Relaxed structures: Fm-3m HfN(100) on Fm-3m SrSe(100)

10 cells of HfN(100) on 5 of SrSe(100), with [021] along [01-3]; the film is strained by −2.1% and −2.1% in the plane and +0.9% along its normal. The learned potential PET-MAD placed the film on the substrate, for up to three pairs of terminations. DFT then relaxed up to 6 Å on each side of the interface, with the rest of the substrate held and the rest of the film rigid, and the same atoms of each slab alone.

The interface (60 Hf, 60 N, 30 Se and 30 Sr atoms), relaxed in r2SCAN+rVV10:
180
Lattice="4.4203 8.8405 0 -8.8405 4.4203 0 0 0 43.2" pbc="T T F"
Se 0.001 0.004 6.512
Se -4.42 4.425 6.512
Se 0.001 4.425 6.512
Se -4.42 8.845 6.512
Se 0.001 8.845 6.512
Sr -2.209 2.214 6.593
Sr -6.629 6.634 6.593
Sr -2.209 6.634 6.593
Sr 2.212 6.634 6.593
Sr -2.209 11.054 6.593
Sr -8.835 4.425 9.631
Sr -4.415 4.425 9.631
Sr 0.005 4.425 9.631
Sr -4.415 8.845 9.631
Sr 0.005 8.845 9.631
Se -2.21 2.214 9.656
Se -6.63 6.634 9.656
Se -2.21 6.634 9.656
Se 2.211 6.634 9.656
Se -2.21 11.054 9.656
Se 0 0 12.767
Sr -2.21 2.21 12.767
Se -4.42 4.42 12.767
Se 0 4.42 12.767
Sr -6.63 6.63 12.767
Sr -2.21 6.63 12.767
Sr 2.21 6.63 12.767
Se -4.42 8.841 12.767
Se 0 8.841 12.767
Sr -2.21 11.051 12.767
Sr 0 0 15.893
Se -2.21 2.21 15.893
Sr -4.42 4.42 15.893
Sr 0 4.42 15.893
Se -6.63 6.63 15.893
Se -2.21 6.63 15.893
Se 2.21 6.63 15.893
Sr -4.42 8.841 15.893
Sr 0 8.841 15.893
Se -2.21 11.051 15.893
Sr -2.219 2.182 19.031
Se -8.819 4.438 19.014
Se -4.402 4.403 19.013
Se 0.004 4.421 19.024
Sr -6.595 6.62 19.031
Sr -2.237 6.642 19.033
Sr 2.224 6.665 19.032
Se -0.018 8.831 19.015
Se -4.43 8.862 19.015
Sr -2.207 11.056 18.992
Sr 0.005 4.42 22.014
Sr -4.429 4.326 22.117
Sr -8.733 4.415 22.113
Sr -4.397 8.945 22.108
Sr -0.092 8.868 22.112
Se -2.204 11.062 22.114
Se -2.237 2.129 22.212
Se -6.531 6.6 22.205
Se -2.292 6.664 22.212
Se 2.248 6.731 22.204
N -4.801 3.637 24.966
N -7.962 4.061 24.976
N -0.807 9.314 24.975
N -3.968 9.743 24.986
Hf -2.176 11.107 25.04
Hf -3.455 1.85 25.202
N 1.335 2.731 25.245
N -1.713 3.185 25.238
Hf -6.177 5.409 25.204
N -1.259 6.234 25.249
N -4.385 6.693 25.172
Hf 3.531 7.107 25.221
Hf -2.593 7.974 25.218
N 2.248 8.898 25.172
Hf -0.427 1.417 25.314
Hf -3.025 4.949 25.308
N 1.789 5.779 25.256
Hf 0.503 7.543 25.32
Hf -5.741 8.438 25.325
Hf 0.038 4.482 25.417
N -0.402 1.38 27.441
N -3.506 1.828 27.399
Hf -4.847 3.59 27.391
Hf -7.912 4.017 27.397
N -3.064 4.919 27.439
N -6.15 5.358 27.4
N 0.476 7.583 27.444
N -2.616 8.025 27.404
N -5.702 8.461 27.446
Hf -0.852 9.367 27.397
Hf -3.918 9.791 27.404
N -2.172 11.112 27.358
N -5.26 11.555 27.405
Hf -1.748 3.15 27.527
N 0.036 4.481 27.496
Hf 1.82 5.812 27.537
Hf -1.294 6.264 27.532
Hf -4.383 6.689 27.475
Hf -7.473 7.117 27.531
Hf 2.247 8.903 27.475
Hf -2.172 11.112 29.641
Hf -0.403 1.38 29.68
Hf -3.503 1.829 29.658
N -4.828 3.594 29.732
N -7.916 4.036 29.735
Hf 0.037 4.481 29.719
Hf -3.063 4.921 29.679
Hf -6.151 5.361 29.659
Hf 0.479 7.582 29.682
Hf -2.614 8.021 29.66
Hf -5.702 8.46 29.682
N -0.849 9.347 29.735
N -3.937 9.788 29.737
Hf -5.263 11.554 29.66
N -1.733 3.155 29.795
N 1.808 5.807 29.801
N -1.289 6.252 29.798
N -4.382 6.691 29.774
N -7.477 7.131 29.798
N 2.248 8.902 29.774
N -0.404 1.387 31.997
N -3.498 1.829 31.997
Hf -1.73 3.155 31.997
Hf -4.824 3.598 31.997
Hf -7.919 4.04 31.997
N 0.038 4.482 31.997
N -3.056 4.924 31.997
N -6.151 5.366 31.997
Hf 1.806 5.808 31.997
Hf -1.288 6.25 31.997
Hf -4.382 6.692 31.997
Hf -7.477 7.134 31.997
N 0.48 7.576 31.997
N -2.614 8.018 31.997
N -5.708 8.46 31.997
Hf 2.248 8.902 31.997
Hf -0.846 9.344 31.997
Hf -3.94 9.786 31.997
N -2.172 11.112 31.997
N -5.266 11.554 31.997
Hf -0.404 1.386 34.264
Hf -3.498 1.828 34.264
N -1.728 3.154 34.275
N -4.822 3.596 34.275
N -7.916 4.038 34.275
Hf 0.038 4.48 34.264
Hf -3.056 4.922 34.264
Hf -6.15 5.364 34.264
N 1.808 5.806 34.275
N -1.286 6.248 34.275
N -4.38 6.69 34.275
N -7.474 7.132 34.275
Hf 0.48 7.574 34.264
Hf -2.614 8.016 34.264
Hf -5.708 8.458 34.264
N 2.25 8.9 34.275
N -0.844 9.342 34.275
N -3.938 9.784 34.275
Hf -2.172 11.11 34.264
Hf -5.266 11.552 34.264
Hf -1.727 3.155 36.437
Hf -4.821 3.597 36.437
Hf -7.915 4.039 36.437
Hf 1.81 5.807 36.437
Hf -1.284 6.249 36.437
Hf -4.379 6.691 36.437
Hf -7.473 7.133 36.437
Hf 2.252 8.901 36.437
Hf -0.843 9.343 36.437
Hf -3.937 9.785 36.437
N -0.4 1.386 36.661
N -3.494 1.828 36.661
N 0.043 4.48 36.661
N -3.052 4.922 36.661
N -6.146 5.364 36.661
N 0.485 7.575 36.661
N -2.61 8.017 36.661
N -5.704 8.459 36.661
N -2.168 11.111 36.661
N -5.262 11.553 36.661

The strained slab of Fm-3m HfN(100) alone (60 Hf and 60 N atoms), relaxed in r2SCAN+rVV10:
120
Lattice="4.4203 8.8405 0 -8.8405 4.4203 0 0 0 25.6" pbc="T T F"
N -1.732 3.159 7.028
N -4.826 3.601 7.028
N -7.92 4.043 7.028
N 1.804 5.812 7.028
N -1.29 6.253 7.028
N -4.384 6.696 7.028
N -7.479 7.138 7.028
N 2.246 8.906 7.028
N -0.848 9.348 7.028
N -3.942 9.79 7.028
Hf -0.406 1.391 7.229
Hf -3.5 1.833 7.229
Hf 0.036 4.485 7.229
Hf -3.058 4.928 7.229
Hf -6.152 5.37 7.229
Hf 0.478 7.58 7.229
Hf -2.616 8.022 7.229
Hf -5.71 8.464 7.229
Hf -2.174 11.116 7.229
Hf -5.268 11.558 7.229
N -0.406 1.391 9.349
N -3.5 1.834 9.349
N 0.036 4.486 9.349
N -3.058 4.928 9.349
N -6.152 5.37 9.349
N 0.478 7.58 9.349
N -2.616 8.022 9.349
N -5.71 8.464 9.349
N -2.174 11.116 9.349
N -5.268 11.558 9.349
Hf -1.732 3.16 9.425
Hf -4.826 3.602 9.425
Hf -7.921 4.044 9.425
Hf 1.804 5.812 9.425
Hf -1.29 6.254 9.425
Hf -4.384 6.696 9.425
Hf -7.479 7.138 9.425
Hf 2.246 8.906 9.425
Hf -0.848 9.348 9.425
Hf -3.942 9.79 9.425
Hf -0.406 1.392 11.586
Hf -3.5 1.834 11.586
Hf 0.036 4.486 11.586
Hf -3.058 4.928 11.586
Hf -6.152 5.37 11.586
Hf 0.478 7.58 11.586
Hf -2.616 8.022 11.586
Hf -5.71 8.464 11.586
Hf -2.174 11.116 11.586
Hf -5.268 11.559 11.586
N -1.732 3.16 11.72
N -4.826 3.602 11.72
N -7.92 4.044 11.72
N 1.804 5.812 11.72
N -1.29 6.254 11.72
N -4.384 6.696 11.72
N -7.478 7.138 11.72
N 2.246 8.906 11.72
N -0.848 9.348 11.72
N -3.942 9.79 11.72
N -0.406 1.392 13.932
N -3.5 1.834 13.932
Hf -1.732 3.16 13.932
Hf -4.826 3.602 13.932
Hf -7.92 4.044 13.932
N 0.036 4.486 13.932
N -3.058 4.928 13.932
N -6.152 5.37 13.932
Hf 1.804 5.812 13.932
Hf -1.29 6.254 13.932
Hf -4.384 6.696 13.932
Hf -7.478 7.138 13.932
N 0.478 7.58 13.932
N -2.616 8.022 13.932
N -5.71 8.464 13.932
Hf 2.246 8.906 13.932
Hf -0.848 9.348 13.932
Hf -3.942 9.79 13.932
N -2.174 11.117 13.932
N -5.268 11.559 13.932
Hf -0.405 1.39 16.199
Hf -3.499 1.832 16.199
N -1.729 3.159 16.21
N -4.824 3.601 16.21
N -7.918 4.043 16.21
Hf 0.037 4.484 16.199
Hf -3.057 4.926 16.199
Hf -6.152 5.369 16.199
N 1.807 5.811 16.21
N -1.287 6.253 16.21
N -4.381 6.695 16.21
N -7.476 7.137 16.21
Hf 0.479 7.579 16.199
Hf -2.615 8.021 16.199
Hf -5.71 8.463 16.199
N 2.249 8.905 16.21
N -0.845 9.347 16.21
N -3.94 9.789 16.21
Hf -2.173 11.115 16.199
Hf -5.268 11.557 16.199
Hf -1.728 3.159 18.372
Hf -4.822 3.601 18.372
Hf -7.916 4.043 18.372
Hf 1.808 5.812 18.372
Hf -1.286 6.254 18.372
Hf -4.38 6.696 18.372
Hf -7.474 7.138 18.372
Hf 2.25 8.906 18.372
Hf -0.844 9.348 18.372
Hf -3.938 9.79 18.372
N -0.401 1.391 18.596
N -3.495 1.833 18.596
N 0.041 4.485 18.596
N -3.053 4.927 18.596
N -6.147 5.369 18.596
N 0.483 7.579 18.596
N -2.611 8.021 18.596
N -5.705 8.463 18.596
N -2.169 11.115 18.596
N -5.263 11.557 18.596
